Relaxed point defects in Ti6BN3 (P21/m)

Each is one defect in a periodic cell, named by the atoms that it adds and removes. Nearby atoms may have rearranged, and its site needn't be the most stable one. Unless it was free, the lattice is the bulk crystal's, which may come from another functional.

One N vacancy (B8N23Ti48), relaxed in r2SCAN:
79
Lattice="-5.0098 0 -8.407 9.0091 -6.0089 -0.0189 -18.0183 0 0.0379" pbc="T T T"
N 0.646 -5.258 -7.904
Ti 2.761 -5.258 -7.873
N -8.366 -2.267 -7.887
Ti -6.26 -2.277 -7.855
N -17.375 -2.24 -7.868
Ti -6.152 -5.258 -7.811
Ti -15.269 -2.23 -7.836
Ti -10.703 -5.258 -7.394
Ti -1.534 -5.258 -7.435
Ti -10.561 -2.27 -7.42
Ti -1.552 -2.236 -7.439
N -15.141 -3.754 -6.484
Ti 0.797 -3.755 -6.499
N -6.125 -3.749 -6.483
N -15.134 -0.757 -6.464
Ti -8.212 -0.751 -6.481
N -6.132 -0.753 -6.503
Ti -8.219 -3.724 -6.433
Ti -17.228 -0.782 -6.414
Ti -4.014 -3.752 -6.102
Ti -13.026 -3.746 -6.093
Ti -13.023 -0.755 -6.083
Ti -4.016 -0.76 -6.112
N -11.707 -5.258 -5.508
N -2.687 -5.258 -5.546
N -11.693 -2.253 -5.523
N -2.684 -2.254 -5.542
Ti -6.25 -5.258 -5.061
Ti 2.776 -5.258 -5.076
Ti -6.235 -2.254 -5.055
Ti -15.244 -2.253 -5.036
B -8.678 -5.258 -4.773
B 0.323 -5.258 -4.783
Ti -10.462 -3.759 -4.807
Ti -1.454 -3.754 -4.833
B -8.667 -2.252 -4.77
B 0.342 -2.255 -4.789
Ti -10.463 -0.753 -4.814
Ti -19.471 -0.748 -4.788
Ti -3.538 -5.258 -3.575
Ti 5.458 -5.258 -3.596
B -14.346 -3.759 -3.613
B -5.317 -3.758 -3.625
Ti -12.556 -2.265 -3.566
Ti -3.547 -2.241 -3.585
B -14.326 -0.749 -3.606
B -5.337 -0.748 -3.632
Ti 1.217 -3.762 -3.356
Ti -7.79 -3.756 -3.338
Ti -16.799 -0.75 -3.319
Ti -7.792 -0.745 -3.337
N -11.329 -3.761 -2.851
N -2.316 -3.747 -2.875
N -11.325 -0.759 -2.856
N -2.319 -0.746 -2.87
Ti -10.001 -5.258 -2.271
Ti -1.008 -5.258 -2.275
Ti -10 -2.266 -2.281
Ti -0.991 -2.241 -2.3
N -7.885 -5.258 -1.897
Ti -5.797 -5.258 -1.9
N 1.12 -5.258 -1.91
Ti 3.204 -5.258 -1.935
Ti -14.814 -2.256 -1.899
N -7.892 -2.251 -1.898
Ti -5.805 -2.251 -1.918
N 1.117 -2.255 -1.917
Ti -12.478 -3.757 -0.961
Ti -3.478 -3.696 -1.041
Ti -12.487 -0.81 -1.022
Ti -3.469 -0.75 -0.98
Ti 1.235 -3.753 -0.557
Ti -7.776 -3.753 -0.543
N -5.639 -3.764 -0.507
N 3.354 -3.756 -0.527
Ti -16.785 -0.754 -0.524
Ti -7.774 -0.754 -0.538
N -5.656 -0.75 -0.508
N -14.648 -0.742 -0.488
